Relaxed surfaces of TeO2 (P2/c)

Miller indices refer to the conventional cell with roughly a = 6.6 Å, b = 5.2 Å, c = 35.8 Å, beta = 88.4°. A slab's termination, or an adsorbate's site, needn't be the most stable one. Unless it was free, the lattice is the bulk crystal's, which may come from another functional.

A (110) slab (156 O and 78 Te atoms), relaxed in r2SCAN+rVV10 with the first 78 atoms held:
234
Lattice="8.4217 0 0 0.8014 35.7868 0 0 0 25.7249" pbc="T T F"
O 5.343 25.416 11.22
O 1.096 23.431 11.334
O 1.647 28.718 11.358
Te 2.683 26.888 11.483
O 5.835 30.204 11.556
O 5.043 20.139 11.721
O 0.944 26.136 11.655
O 0.884 18.325 11.791
Te 2.124 21.748 11.841
O 1.24 33.688 11.81
O 5.507 35.456 11.803
Te 6.383 21.819 11.854
O 0.157 3.038 11.998
O 4.486 4.879 12.009
Te 2.555 32.043 11.998
Te 6.741 31.971 11.956
O 4.779 14.907 12.121
Te 1.483 1.397 12.189
Te 5.7 1.424 12.223
O 0.701 13.182 12.209
O 8.832 20.935 12.185
Te 1.915 16.617 12.261
Te 6.091 16.592 12.264
O 4.691 22.777 12.257
O 5.041 32.804 12.298
Te 5.218 6.669 12.417
O 0.918 31.08 12.443
O 4.003 2.26 12.535
Te 1.135 6.598 12.512
O 8.279 8.258 12.529
O 3.018 25.073 12.5
O 8.263 0.446 12.608
O 8.629 15.809 12.616
O 4.455 17.577 12.633
O 7.017 23.593 12.6
O 7.957 5.563 12.811
O 3.678 7.551 12.83
Te 1.596 11.432 12.788
Te 5.292 24.57 12.833
Te 5.928 11.36 12.892
Te 1.202 24.499 12.937
O 7.542 28.38 12.895
O 3.263 30.367 12.914
O 4.203 12.338 13.125
O 6.765 18.354 13.092
O 2.591 20.122 13.109
O 2.957 35.485 13.117
O 8.201 10.858 13.225
O 2.941 27.673 13.196
Te 1.663 29.332 13.213
O 7.216 33.671 13.19
O 1.88 4.851 13.282
Te 6.002 29.261 13.308
O 6.178 3.127 13.427
O 6.529 13.154 13.468
O 2.387 14.996 13.54
Te 0.883 19.313 13.464
Te 5.128 19.339 13.461
O 2.097 22.749 13.516
Te 1.315 34.533 13.536
Te 5.52 34.507 13.502
O 6.44 21.024 13.604
Te 0.243 3.888 13.727
O 6.734 31.051 13.716
O 2.641 32.893 13.727
Te 4.479 3.959 13.769
O 5.713 0.475 13.922
O 1.557 2.242 13.915
Te 4.836 14.112 13.871
Te 0.673 14.183 13.884
O 1.914 17.606 13.934
O 6.177 15.792 14.004
O 1.854 9.795 14.07
O 5.384 5.727 14.169
Te 8.537 9.043 14.242
O 1.151 7.212 14.367
O 1.702 12.5 14.391
O 5.876 10.515 14.505
O 4.9 28.582 7.194
O 4.163 23.378 7.294
Te 5.868 26.789 7.428
O 0.758 30.082 7.38
O 8.234 20.254 7.536
O 4.091 18.235 7.635
O 4.464 33.629 7.64
O 8.806 35.323 7.631
O 3.357 2.988 7.844
O 7.735 4.645 7.849
Te 5.262 21.733 7.754
Te 1.072 21.991 7.766
O 4.089 26.1 7.769
Te 1.605 31.827 7.842
Te 5.742 31.974 7.836
O 7.775 22.916 7.936
O 8.415 25.958 7.873
O 8.038 14.926 7.952
O 3.557 20.859 8.028
Te 0.553 1.238 8.121
Te 4.652 1.373 8.062
O 4.038 13.104 8.144
Te 0.868 16.605 8.117
Te 5.165 16.606 8.14
O 8.289 32.674 8.097
O 4.091 31.011 8.175
Te 8.333 6.42 8.348
O 3.184 8.309 8.342
O 7.647 17.605 8.327
O 3.01 0.398 8.404
O 7.223 2.065 8.411
Te 4.408 6.566 8.354
O 6.696 7.229 8.502
O 3.46 15.74 8.463
O 6.117 24.957 8.47
O 2.744 5.556 8.598
O 1.604 23.716 8.6
Te 0.805 11.403 8.719
Te 4.907 11.418 8.82
O 7.477 12.352 8.843
O 2.413 28.27 8.828
O 6.439 30.336 8.756
O 1.519 18.389 8.908
O 5.767 20.081 8.929
Te 4.27 24.454 8.884
Te 8.208 24.577 9.036
Te 4.854 29.22 8.992
O 6.137 35.477 8.981
O 5.088 4.827 9.14
O 3.046 10.852 9.144
O 6.177 27.607 9.113
Te 0.83 29.117 9.094
O 2.022 33.498 9.097
Te 8.295 19.399 9.218
Te 4.049 19.267 9.264
Te 8.73 34.334 9.291
Te 4.525 34.451 9.348
O 0.951 2.949 9.353
O 1.363 13.158 9.379
O 5.654 15.002 9.434
O 5.276 22.641 9.432
Te 3.427 3.872 9.53
O 1.115 21.127 9.487
Te 7.632 3.694 9.599
O 1.563 30.927 9.576
O 5.864 32.841 9.559
Te 8.057 14.13 9.679
Te 3.936 14.184 9.748
O 0.568 0.307 9.787
O 4.783 2.227 9.764
O 5.178 17.579 9.785
O 0.954 15.839 9.861
O 8.522 5.607 10.054
Te 3.328 8.989 10.113
O 5.061 9.778 10.117
O 4.369 7.175 10.197
O 0.633 10.428 10.237
O 5.055 12.506 10.359
O 6.165 23.425 15.366
O 2.165 25.502 15.488
O 6.851 28.756 15.528
O 6.159 26.153 15.608
Te 7.891 26.942 15.612
O 2.697 30.323 15.67
O 6.041 18.352 15.939
O 1.844 20.091 15.863
O 2.229 35.624 15.938
Te 7.284 21.747 15.977
Te 3.163 21.8 16.046
O 6.437 33.703 15.961
O 1.235 5.004 16.149
Te 3.588 32.236 16.126
O 5.356 3.09 16.166
O 1.683 14.803 16.238
Te 7.792 32.059 16.195
O 5.944 13.29 16.293
O 5.565 20.929 16.29
O 1.435 22.773 16.346
Te 6.695 1.48 16.377
Te 2.49 1.597 16.433
O 1.847 32.982 16.372
Te 2.924 16.532 16.507
Te 7.17 16.663 16.461
O 0.776 2.433 16.628
Te 1.968 6.814 16.631
O 5.043 8.323 16.612
O 8.173 25.079 16.58
O 6.131 31.103 16.585
O 5.083 0.454 16.744
Te 6.365 6.711 16.733
Te 3.012 11.354 16.689
Te 6.95 11.477 16.841
O 5.452 15.849 16.795
O 1.278 17.542 16.817
O 0.385 7.66 16.897
O 3.742 23.578 16.882
Te 6.312 24.513 16.905
O 4.78 5.595 16.969
Te 1.993 24.527 17.006
O 1.194 12.215 17.125
O 8.475 30.374 17.127
O 4.524 28.702 17.223
O 5.102 10.974 17.255
O 7.76 20.19 17.262
O 3.997 33.865 17.314
O 8.209 35.532 17.321
O 3.573 18.325 17.398
O 8.036 27.621 17.383
Te 6.812 29.364 17.371
Te 2.887 29.51 17.376
O 7.128 4.919 17.549
O 2.931 3.257 17.628
Te 1.929 19.326 17.608
Te 6.054 19.325 17.585
O 7.182 22.826 17.58
Te 2.245 34.693 17.604
O 7.663 15.072 17.697
Te 6.568 34.558 17.663
O 3.445 13.014 17.789
O 3.182 21.005 17.773
Te 5.478 3.957 17.889
Te 1.193 4.104 17.883
O 2.805 9.973 17.852
O 3.484 31.285 17.876
O 7.863 32.943 17.881
O 7.131 9.831 17.956
Te 1.726 13.939 17.959
Te 5.957 14.197 17.971
O 2.414 0.608 18.094
O 6.756 2.302 18.085
O 7.129 17.695 18.09
O 2.986 15.676 18.189
O 2.039 5.849 18.345
Te 5.351 9.142 18.297
O 7.057 12.553 18.431
O 6.32 7.349 18.531

A (001) slab (52 O and 26 Te atoms), relaxed in r2SCAN+rVV10 with the first 57 atoms held:
78
Lattice="5.2015 0 0 0 6.6234 0 0 0 49.329" pbc="T T F"
O 0.158 1.044 12.009
O 2.75 2.308 12.059
Te 1.402 3.331 13.03
Te 3.984 6.596 12.959
O 2.719 4.475 13.849
O 0.112 5.479 13.785
O 4.684 1.127 14.637
O 2.089 2.199 14.679
Te 3.411 3.331 15.493
Te 0.787 6.617 15.467
O 4.674 5.569 16.446
O 2.081 4.375 16.452
O 0.527 1.055 17.214
O 3.121 2.249 17.208
Te 4.414 0.006 18.193
Te 1.79 3.292 18.167
O 3.113 4.425 18.982
O 0.517 5.496 19.024
O 2.482 2.148 19.811
O 5.089 1.144 19.875
Te 3.8 3.293 20.63
Te 1.218 0.028 20.701
O 2.452 4.316 21.601
O 5.043 5.579 21.652
O 3.54 2.189 22.322
O 0.997 1.006 22.461
Te 2.33 3.274 23.362
Te 4.937 6.427 23.435
O 3.788 4.439 23.943
O 1.024 5.48 24.308
O 3.156 2.297 25.021
Te 4.355 3.566 25.776
O 3.156 4.836 26.53
O 1.024 1.652 27.243
O 3.788 2.694 27.608
Te 4.937 0.706 28.116
Te 2.33 3.859 28.189
O 0.997 6.127 29.09
O 3.54 4.944 29.229
O 5.043 1.554 29.899
O 2.452 2.817 29.95
Te 1.218 0.482 30.85
Te 3.8 3.84 30.921
O 2.482 4.985 31.74
O 5.089 5.989 31.676
O 0.517 1.637 32.527
O 3.113 2.708 32.569
Te 4.414 0.503 33.358
Te 1.79 3.841 33.384
O 3.121 4.884 34.343
O 0.527 6.078 34.337
O 4.674 1.564 35.105
O 2.081 2.758 35.099
Te 0.787 0.516 36.084
Te 3.411 3.801 36.058
O 2.089 4.934 36.872
O 4.684 6.006 36.914
O 1.507 1.804 6.946
Te 0.59 2.789 8.097
O 1.965 4.168 8.656
O 4.427 1.11 9.205
O 1.481 2.062 9.801
Te 0.386 0.134 10.269
Te 2.847 3.404 10.258
O 4.173 5.662 11.152
O 1.634 4.44 11.337
O 0.086 1.676 37.756
O 2.701 2.66 37.753
Te 3.897 0.597 38.545
Te 1.309 3.753 38.52
O 2.655 4.87 39.526
O 0.052 6.103 39.538
O 4.055 1.522 40.279
O 1.457 2.826 40.259
Te 5.133 0.184 41.341
Te 2.53 4.153 41.327
O 0.968 5.018 41.876
O 3.567 5.941 41.878

A (100) slab (104 O and 52 Te atoms), relaxed in r2SCAN+rVV10 with the first 54 atoms held:
156
Lattice="5.2015 0 0 0 35.7957 0 0 0 26.8251" pbc="T T F"
O 2.75 4.703 10.928
O 2.452 22.601 10.928
Te 2.871 11.276 11.572
Te 2.33 29.174 11.572
Te 1.402 14.006 11.669
Te 3.411 16.468 11.738
Te 3.8 31.903 11.669
Te 1.79 34.365 11.738
Te 0.847 8.855 11.796
Te 4.355 26.753 11.796
Te 3.411 1.242 11.854
Te 1.402 3.704 11.923
Te 1.79 19.14 11.854
Te 3.8 21.602 11.923
Te 2.871 6.433 12.02
Te 2.33 24.331 12.02
O 1.414 10.662 12.72
O 2.75 13.006 12.664
O 3.788 28.559 12.72
O 2.452 30.904 12.664
O 2.089 15.621 12.847
O 3.113 33.519 12.847
O 2.081 0.254 12.869
O 3.121 18.151 12.869
O 2.719 2.852 13.043
O 2.045 8.064 13.043
O 2.482 20.75 13.043
O 3.156 25.962 13.043
O 1.661 5.363 13.074
O 3.54 23.261 13.074
O 4.178 10.267 13.751
O 1.024 28.165 13.751
O 0.158 12.919 13.925
O 4.684 15.549 13.917
O 5.043 30.817 13.925
O 0.517 33.447 13.917
O 0.112 2.888 14.049
O 5.089 20.785 14.049
O 4.674 0.226 14.063
O 0.527 18.123 14.063
O 4.204 5.469 14.261
O 0.997 23.367 14.261
Te 0.265 11.113 14.721
Te 4.937 29.011 14.721
Te 3.984 13.839 15.023
Te 1.218 31.737 15.023
Te 0.787 1.174 15.139
Te 0.787 16.347 15.073
Te 4.414 19.072 15.139
Te 4.414 34.245 15.073
Te 3.984 3.681 15.189
Te 1.218 21.579 15.189
Te 0.265 6.408 15.491
Te 4.937 24.305 15.491
O 0.015 13.041 7.23
O 5.186 30.939 7.23
O 4.563 15.745 7.335
O 0.639 33.643 7.335
O 4.688 0.433 7.41
O 0.513 18.331 7.41
O 0.111 3.125 7.453
O 5.091 21.023 7.453
O 4.088 5.679 7.731
O 4.535 10.096 7.738
O 1.113 23.577 7.731
O 0.666 27.994 7.738
Te 0.442 11.386 8.295
Te 4.76 29.284 8.295
Te 4.013 14.029 8.39
Te 0.699 16.565 8.419
Te 1.189 31.927 8.39
Te 4.503 34.463 8.419
Te 0.744 1.428 8.461
Te 4.457 19.326 8.461
Te 4.005 3.891 8.612
Te 1.196 21.789 8.612
Te 0.129 6.658 8.893
Te 5.073 24.556 8.893
O 4.365 12.312 9.478
O 0.123 14.848 9.535
O 4.69 17.54 9.548
O 0.837 30.21 9.478
O 5.078 32.745 9.535
O 0.512 35.438 9.548
O 4.721 2.2 9.711
O 0.133 4.838 9.71
O 0.48 20.098 9.711
O 5.069 22.736 9.71
O 4.089 7.443 9.958
O 1.112 25.341 9.958
O 1.989 9.681 10.515
O 1.707 12.364 10.5
O 3.212 27.579 10.515
O 3.495 30.262 10.5
O 2.719 14.862 10.55
O 2.483 32.76 10.55
O 2.106 2.097 10.731
O 2.083 17.453 10.718
O 3.096 19.995 10.731
O 3.119 35.351 10.718
O 1.406 7.058 10.871
O 3.796 24.956 10.871
O 4.167 12.042 15.936
O 1.035 29.94 15.936
O 0.094 14.638 16.18
O 4.677 17.295 16.155
O 5.107 32.536 16.18
O 0.525 35.193 16.155
O 4.701 1.984 16.31
O 0.172 4.617 16.284
O 0.501 19.882 16.31
O 5.029 22.514 16.284
O 4.139 7.214 16.487
O 1.062 25.112 16.487
O 1.75 9.558 16.958
O 1.594 12.269 17.004
O 3.452 27.455 16.958
O 3.608 30.167 17.004
O 2.668 14.763 17.111
O 2.533 32.661 17.111
O 2.1 17.351 17.277
O 3.102 35.249 17.277
O 2.119 1.972 17.353
O 2.787 4.532 17.368
O 1.511 6.88 17.407
O 3.082 19.87 17.353
O 2.415 22.43 17.368
O 3.69 24.778 17.407
Te 2.744 11.147 18.022
Te 2.457 29.045 18.022
Te 1.417 13.898 18.285
Te 3.349 16.356 18.343
Te 3.784 31.795 18.285
Te 1.852 34.254 18.343
Te 3.102 6.308 18.395
Te 2.1 24.206 18.395
Te 3.411 1.124 18.481
Te 0.995 8.691 18.462
Te 1.79 19.022 18.481
Te 4.206 26.589 18.462
Te 1.563 3.633 18.565
Te 3.638 21.531 18.565
O 2.771 12.821 19.144
O 2.431 30.719 19.144
O 2.593 8.072 19.303
O 1.417 10.482 19.271
O 2.609 25.97 19.303
O 3.784 28.38 19.271
O 2.047 15.478 19.429
O 3.155 33.376 19.429
O 2.104 0.118 19.473
O 3.098 18.016 19.473
O 2.89 2.758 19.612
O 1.9 5.319 19.584
O 2.312 20.656 19.612
O 3.301 23.217 19.584

A (100) slab (104 O and 52 Te atoms), relaxed in r2SCAN+rVV10:
156
Lattice="5.2015 0 0 0 35.7957 0 0 0 30.2122" pbc="T T F"
O 0.446 13.396 7.176
O 4.389 10.756 7.322
O 4.689 15.988 7.274
O 0.566 18.617 7.367
O 4.974 21.297 7.536
Te 0.599 11.598 8.022
O 0.841 23.904 7.978
Te 4.276 14.223 8.304
Te 0.832 16.807 8.35
Te 4.447 19.486 8.434
Te 1.068 22.011 8.749
Te 4.461 24.524 8.914
O 4.831 12.579 9.415
O 0.272 15.152 9.49
O 4.823 17.759 9.514
O 0.417 20.305 9.732
O 4.884 22.866 9.887
O 0.121 25.842 9.899
O 2.121 12.116 10.445
O 2.933 14.718 10.424
O 2.139 17.308 10.591
O 3.045 19.846 10.703
O 3.358 30.138 10.738
O 2.254 32.682 10.718
O 2.774 9.411 10.797
O 2.944 27.431 10.789
O 2.026 2.048 10.893
O 3.294 24.745 10.863
O 3.092 35.301 10.857
O 1.569 7.027 10.968
O 2.138 22.37 11.022
O 2.864 4.669 11.149
Te 1.629 13.789 11.502
Te 3.34 11.186 11.641
Te 3.473 16.352 11.638
Te 1.182 8.865 11.727
Te 4.119 26.324 11.729
Te 1.729 18.94 11.779
Te 3.593 31.833 11.774
Te 1.745 34.337 11.827
Te 3.618 21.46 11.908
Te 2.249 29.054 11.904
Te 3.349 1.189 11.971
Te 1.471 3.667 12.021
Te 2.886 6.385 12.222
Te 1.924 24.094 12.276
O 3.002 12.987 12.628
O 1.783 10.657 12.699
O 2.116 15.472 12.669
O 3.057 17.982 12.807
O 2.383 30.854 12.922
O 2.103 0.189 13.049
O 2.358 20.514 13.026
O 3.76 28.487 12.957
O 2.974 33.448 12.998
O 3.315 23.085 13.113
O 2.783 25.709 13.078
O 2.687 2.762 13.204
O 1.945 8.011 13.241
O 1.732 5.302 13.291
O 4.498 10.133 13.601
O 0.304 12.85 13.836
O 4.697 15.454 13.818
O 1.091 28.297 13.927
O 0.481 18.052 14.001
O 4.935 20.692 13.994
O 4.949 30.839 14.034
O 0.404 33.504 13.981
O 4.671 0.343 14.128
O 0.851 23.266 14.082
O 0.145 2.976 14.151
O 4.283 5.623 14.436
Te 0.493 11.054 14.653
Te 4.807 28.999 14.718
Te 4.051 13.72 14.875
Te 0.791 16.253 14.996
Te 4.334 18.953 15.07
Te 1.092 21.494 15.098
Te 1.092 31.823 15.114
Te 4.334 34.363 15.142
Te 0.791 1.268 15.216
Te 4.051 3.8 15.337
Te 4.807 24.317 15.494
Te 0.493 6.466 15.559
O 4.283 11.897 15.777
O 0.145 14.545 16.061
O 4.671 17.178 16.084
O 0.851 30.051 16.13
O 0.404 19.812 16.231
O 4.949 22.477 16.178
O 4.935 32.625 16.218
O 0.481 35.264 16.212
O 1.091 25.02 16.285
O 4.697 2.067 16.394
O 0.304 4.671 16.376
O 4.498 7.387 16.611
O 1.732 12.219 16.922
O 1.945 9.51 16.971
O 2.687 14.758 17.008
O 2.783 27.607 17.134
O 3.315 30.231 17.099
O 2.103 17.332 17.163
O 2.974 19.868 17.214
O 2.358 32.802 17.186
O 2.383 22.463 17.29
O 3.76 24.829 17.255
O 3.057 35.334 17.405
O 2.116 2.049 17.543
O 1.783 6.864 17.513
O 3.002 4.534 17.584
Te 1.924 29.222 17.936
Te 2.886 11.135 17.99
Te 1.471 13.854 18.191
Te 3.349 16.332 18.241
Te 2.249 24.263 18.308
Te 3.618 31.856 18.304
Te 1.745 18.979 18.385
Te 3.593 21.483 18.438
Te 1.729 34.376 18.434
Te 1.182 8.656 18.486
Te 4.119 26.992 18.483
Te 3.473 1.169 18.574
Te 3.34 6.335 18.571
Te 1.629 3.732 18.71
O 2.864 12.851 19.064
O 1.569 10.494 19.244
O 2.138 30.946 19.19
O 2.026 15.473 19.319
O 3.294 28.571 19.349
O 2.774 8.109 19.415
O 3.092 18.016 19.355
O 2.944 25.885 19.423
O 2.254 20.635 19.494
O 3.358 23.179 19.475
O 3.045 33.47 19.509
O 2.139 0.212 19.622
O 2.933 2.803 19.788
O 2.121 5.404 19.767
O 0.121 27.475 20.313
O 4.884 30.45 20.325
O 0.417 33.011 20.48
O 0.272 2.369 20.722
O 4.823 35.557 20.699
O 4.831 4.941 20.797
Te 4.461 28.793 21.298
Te 1.068 31.305 21.463
Te 4.447 33.83 21.779
Te 0.832 0.714 21.862
Te 4.276 3.298 21.908
Te 0.599 5.923 22.191
O 0.841 29.412 22.234
O 4.974 32.019 22.676
O 0.566 34.699 22.845
O 4.689 1.533 22.939
O 4.389 6.764 22.89
O 0.446 4.124 23.036

A (100) slab (156 O and 78 Te atoms), relaxed in r2SCAN+rVV10:
234
Lattice="5.2015 0 0 0 35.7957 0 0 0 36.8329" pbc="T T F"
O 0.461 13.374 7.349
O 4.735 15.979 7.408
O 4.411 10.729 7.546
O 0.599 18.603 7.457
O 4.985 21.263 7.557
O 0.847 23.873 7.905
Te 0.616 11.594 8.228
Te 4.31 14.236 8.472
Te 0.881 16.815 8.467
Te 4.475 19.482 8.508
Te 1.079 22.017 8.742
Te 4.522 24.558 8.886
O 4.841 12.599 9.601
O 0.337 15.167 9.627
O 4.871 17.777 9.621
O 0.438 20.339 9.785
O 0.241 25.834 9.843
O 4.915 22.897 9.87
O 2.136 12.199 10.629
O 3.006 14.781 10.592
O 3.433 30.119 10.608
O 2.332 32.648 10.574
O 1.969 2.046 10.744
O 2.195 17.369 10.707
O 2.951 27.401 10.668
O 3.066 35.301 10.699
O 3.062 19.93 10.783
O 2.761 9.502 10.93
O 3.398 24.797 10.904
O 2.706 4.704 11.007
O 1.478 7.14 10.958
O 2.166 22.478 11.036
Te 3.662 31.798 11.646
Te 1.677 13.89 11.672
Te 4.195 26.48 11.731
Te 2.264 29.044 11.745
Te 1.766 34.277 11.676
Te 3.286 1.183 11.817
Te 1.171 8.94 11.831
Te 3.346 11.265 11.826
Te 3.539 16.448 11.77
Te 1.36 3.651 11.885
Te 1.755 19.013 11.879
Te 3.599 21.542 11.97
Te 2.77 6.369 12.163
Te 2.006 24.243 12.211
O 3.02 13.05 12.812
O 2.201 15.565 12.827
O 3.778 28.437 12.787
O 2.436 30.834 12.786
O 3.028 33.448 12.848
O 2.045 0.172 12.882
O 1.79 10.704 12.876
O 3.096 18.085 12.917
O 2.613 2.773 13.056
O 2.354 20.602 13.093
O 2.919 25.806 13.085
O 1.552 5.284 13.159
O 3.199 23.145 13.202
O 1.934 7.988 13.283
O 1.169 28.238 13.707
O 4.482 10.311 13.834
O 0.435 33.361 13.838
O 5.005 30.735 13.919
O 4.649 0.179 13.984
O 0.036 2.819 13.977
O 0.378 13.005 13.972
O 4.775 15.653 13.957
O 0.555 18.276 14.109
O 4.913 20.964 14.161
O 4.111 5.411 14.278
O 0.712 23.577 14.279
Te 4.966 28.912 14.665
Te 0.553 11.214 14.802
Te 0.778 1.12 15.043
Te 1.17 31.703 14.985
Te 4.372 34.206 15.011
Te 4.151 13.887 15.051
Te 0.877 16.458 15.104
Te 3.946 3.593 15.18
Te 4.418 19.155 15.21
Te 1.071 21.779 15.244
Te 0.197 6.333 15.478
Te 4.487 24.4 15.483
O 4.42 12.123 15.98
O 0.961 29.918 15.96
O 0.537 35.131 16.047
O 5.035 32.499 16.119
O 4.693 1.898 16.245
O 0.177 4.509 16.221
O 0.276 14.743 16.181
O 4.793 17.4 16.219
O 0.381 25.676 16.171
O 0.505 20.045 16.335
O 5.032 22.726 16.44
O 4.098 7.091 16.521
O 3.47 30.03 17.064
O 2.465 32.586 17.115
O 2.141 9.462 17.198
O 1.803 12.186 17.177
O 2.871 14.667 17.243
O 2.922 27.363 17.151
O 2.156 1.9 17.32
O 3.125 35.166 17.262
O 2.154 17.258 17.391
O 3.158 19.779 17.438
O 2.787 4.518 17.461
O 1.436 6.848 17.48
O 3.507 24.769 17.51
O 2.367 22.364 17.642
Te 2.168 29.038 18.049
Te 3.768 31.702 18.229
Te 2.964 11.088 18.296
Te 1.497 13.829 18.307
Te 1.816 34.196 18.304
Te 3.488 1.043 18.403
Te 0.932 8.666 18.416
Te 3.488 16.289 18.429
Te 4.133 26.564 18.416
Te 1.497 3.503 18.526
Te 2.964 6.245 18.537
Te 1.816 18.932 18.529
Te 3.768 21.426 18.604
Te 2.168 24.089 18.783
O 2.367 30.764 19.191
O 3.507 28.359 19.323
O 2.154 0.074 19.442
O 1.436 10.484 19.353
O 2.787 12.814 19.372
O 3.158 33.349 19.395
O 2.156 15.432 19.513
O 2.871 2.665 19.59
O 2.141 7.87 19.634
O 3.125 17.962 19.571
O 1.803 5.147 19.656
O 2.465 20.542 19.718
O 2.922 25.765 19.682
O 3.47 23.098 19.769
O 4.098 10.241 20.311
O 5.032 30.402 20.393
O 0.505 33.083 20.498
O 0.177 12.823 20.612
O 4.693 15.434 20.588
O 4.793 35.728 20.614
O 0.276 2.589 20.652
O 5.035 20.629 20.714
O 0.381 27.452 20.662
O 0.537 17.997 20.786
O 4.42 5.209 20.852
O 0.961 23.21 20.873
Te 4.487 28.728 21.349
Te 0.197 10.999 21.355
Te 1.071 31.349 21.589
Te 4.418 33.973 21.623
Te 0.877 0.875 21.728
Te 3.946 13.739 21.653
Te 4.151 3.446 21.782
Te 0.778 16.212 21.79
Te 4.372 18.922 21.822
Te 1.17 21.425 21.847
Te 0.553 6.119 22.031
Te 4.966 24.216 22.168
O 4.111 11.922 22.555
O 0.712 29.551 22.554
O 4.913 32.164 22.672
O 0.555 34.852 22.724
O 4.649 17.153 22.849
O 4.775 1.679 22.876
O 0.378 4.327 22.861
O 0.036 14.513 22.856
O 5.005 22.392 22.914
O 4.482 7.022 22.999
O 0.435 19.767 22.995
O 1.169 24.89 23.126
O 1.934 9.344 23.549
O 3.199 29.983 23.63
O 1.552 12.048 23.674
O 2.919 27.322 23.748
O 2.354 32.526 23.74
O 2.613 14.559 23.777
O 3.096 35.043 23.916
O 2.201 1.767 24.006
O 3.02 4.282 24.021
O 1.79 6.628 23.957
O 2.045 17.161 23.95
O 3.028 19.68 23.985
O 2.436 22.294 24.047
O 3.778 24.691 24.046
Te 2.006 28.885 24.622
Te 2.77 10.963 24.67
Te 1.36 13.681 24.948
Te 3.599 31.586 24.863
Te 3.346 6.067 25.007
Te 1.171 8.392 25.002
Te 3.286 16.149 25.016
Te 1.755 34.115 24.954
Te 3.539 0.884 25.063
Te 2.264 24.084 25.088
Te 4.195 26.648 25.102
Te 1.677 3.443 25.161
Te 1.766 18.851 25.156
Te 3.662 21.33 25.186
O 2.706 12.628 25.825
O 2.166 30.65 25.796
O 2.761 7.831 25.903
O 1.478 10.192 25.875
O 3.398 28.331 25.929
O 3.062 33.198 26.049
O 1.969 15.286 26.089
O 3.066 17.827 26.133
O 2.195 35.759 26.126
O 3.006 2.551 26.241
O 2.136 5.133 26.204
O 3.433 23.009 26.225
O 2.951 25.727 26.164
O 2.332 20.48 26.259
O 0.241 27.294 26.99
O 4.915 30.231 26.962
O 0.438 32.789 27.048
O 0.337 2.165 27.206
O 4.841 4.733 27.232
O 4.871 35.35 27.212
Te 4.522 28.57 27.947
Te 1.079 31.111 28.091
Te 4.475 33.646 28.324
Te 0.881 0.517 28.366
Te 4.31 3.097 28.361
Te 0.616 5.738 28.605
O 0.847 29.255 28.928
O 4.411 6.603 29.287
O 4.985 31.865 29.276
O 4.735 1.353 29.425
O 0.599 34.525 29.376
O 0.461 3.958 29.484
